Relaxed point defects in CdZn3O4 (P-43m)

Each is one defect in a periodic cell, named by the atoms that it adds and removes. Nearby atoms may have rearranged, and its site needn't be the most stable one. Unless it was free, the lattice is the bulk crystal's, which may come from another functional.

One O vacancy (Cd9O35Zn27), relaxed in r2SCAN:
71
Lattice="0 9.3568 4.6784 9.3568 -4.6784 0 14.0352 -14.0352 -14.0352" pbc="T T T"
Cd 14.342 -13.725 -13.726
Zn 14.012 -11.752 -11.754
Zn 21.052 -14.024 -11.69
O 17.404 -12.818 -10.667
O 15.257 -10.674 -10.675
O 19.953 -15.276 -10.608
O 22.147 -12.779 -10.607
O 19.941 -10.613 -10.617
Cd 18.702 -14.01 -9.362
Zn 16.349 -11.722 -9.375
Zn 21.11 -11.631 -9.363
Cd 14.039 -9.388 -9.394
Cd 18.695 -9.353 -9.364
Zn 16.331 -7.008 -9.368
O 12.875 -5.844 -8.168
O 17.437 -10.626 -8.133
O 10.627 -8.076 -8.137
O 15.271 -8.131 -8.122
O 19.952 -8.108 -8.111
O 17.452 -5.939 -8.113
Zn 14.022 -7.014 -7.053
Zn 11.713 -4.688 -7.058
Zn 16.361 -9.368 -7.023
Zn 11.698 -9.338 -7.034
Zn 9.355 -7.015 -7.038
Zn 18.709 -7.022 -7.015
Zn 16.328 -4.72 -7.048
O 10.618 -5.929 -5.956
O 12.789 -8.098 -5.926
O 17.453 -8.115 -5.935
O 15.276 -5.949 -5.919
O 12.777 -3.43 -5.934
Zn 11.687 -7.012 -4.677
Cd 9.365 -4.685 -4.691
Cd 14.013 -4.693 -4.674
Zn 7.017 -2.36 -4.662
Zn 11.685 -2.334 -4.681
O 12.766 -5.93 -3.404
O 5.941 -3.451 -3.392
O 10.606 -3.425 -3.432
O 15.275 -3.441 -3.427
O 8.115 -1.257 -3.425
O 12.784 -1.249 -3.431
Zn 11.661 -4.683 -2.318
Zn 4.669 -2.351 -2.331
Zn 9.349 -2.362 -2.321
Zn 14.032 -2.337 -2.337
Zn 7.019 -0.007 -2.335
O 10.6 -1.228 -1.254
O 8.105 1.258 -1.258
O 8.197 -3.484 -1.162
O 12.781 -3.429 -1.245
O 5.938 -1.272 -1.248
O 1.191 -1.153 -1.154
O 5.917 3.429 -1.24
Zn 7.038 -2.371 -0.007
Zn 11.652 -2.364 -0.031
Cd 4.683 -0.015 -0.004
Cd 9.356 0.028 0.017
Zn 7.023 2.349 0.008
Cd 4.669 4.676 0.026
O 8.102 -1.247 1.249
O 5.923 1.25 1.245
O 3.365 3.383 1.226
O 10.588 1.291 1.279
O 8.11 3.438 1.253
Zn 4.665 2.331 2.326
Zn 2.308 4.675 2.322
Zn 9.359 2.413 2.404
Zn 7.074 4.68 2.404
O 3.389 5.922 3.421
